NaGaSe2O8 (C2/m)

This crystal was built from AgGaSe2O8 (C2/m; itself a constructed crystal) by replacing Ag by Na.

Structure relaxed by r2SCAN in our DFT code. Relaxed separately: the hybrid HSE06 (our DFT code) and PBEsol (our DFT code).

Computing times, on virtual CPUs of a shared Intel Xeon server
Method | k-points | One run
r2SCAN (our DFT code) | 5×5×3 | 49 s on 1 CPU
PBEsol (our DFT code) | 5×5×3 | 34 s on 1 CPU
HSE12s (our DFT code) | 3×3×2 | 79 s on 1 CPU
HSE06 (our DFT code) | 3×3×2 | 72 s on 1 CPU
RPA@r2SCAN (VASP) | n/a | not given
One run is the wall time to compute the 12-atom cell from scratch, at fixed geometry with those k-points, plus any analysis of its bands, orbitals and charges, which differs between methods. Semilocal runs correct the energies, forces and stresses of HSE12s (our DFT code) and HSE06 (our DFT code) for a coarse k-mesh, and a single run's time leaves them out. The RPA's time for a cell covers about twenty starts of its program, on the primitive cell and several k-meshes, which count as one run.

The HSE06 k-mesh is coarse, which can put its gap about 0.05 eV off.

Property | Method and value
Band gap (eV) | r2SCAN gives 3.48, HSE06 gives 4.85, PBEsol gives 2.67
Formation energy (eV/atom) | r2SCAN gives −1.192, HSE06 gives −1.103, PBEsol gives −1.135
Volume per atom (Å³) | r2SCAN gives 12.98, HSE06 gives 13.50, PBEsol gives 13.26
Mean static permittivity | r2SCAN gives 7.9, PBEsol gives 8.7
Bulk modulus (GPa) | HSE06 gives 37, PBEsol gives 38

In r2SCAN the gap is indirect; the valence edge is mainly O p. The machine-learned potential MACE-MPA-0 disagrees on the volume per atom, giving 14.50 Å³.

At 0 K, r2SCAN finds no imaginary vibration at the zone centre. The RPA's numerical error is about 5 meV per atom in a crystal with a clear gap and 15 in one without, or at times three times that, so it doesn't resolve smaller differences. In RPA@r2SCAN (VASP), at the r2SCAN geometry, this crystal's formation energy from the elements is −1.262 eV/atom.

The crystal is monoclinic (C2/m). Its primitive cell in extended XYZ format, in Å:
12
Lattice="1.9042 -4.4854 0.0848 4.8729 0.0158 0.0848 0.1186 -0.0782 7.1208" pbc="T T T"
O 1.661 -1.095 3.358
O 5.235 -3.453 3.932
O 1.941 -1.28 0.596
O 4.955 -3.268 6.695
O 2.836 -3.48 5.1
O 4.059 -1.068 2.19
O 2.58 -3.311 2.19
O 4.316 -1.237 5.1
Ga 0.059 -0.039 3.56
Se 2.503 -1.651 2.052
Se 4.393 -2.897 5.239
Na 0 0 0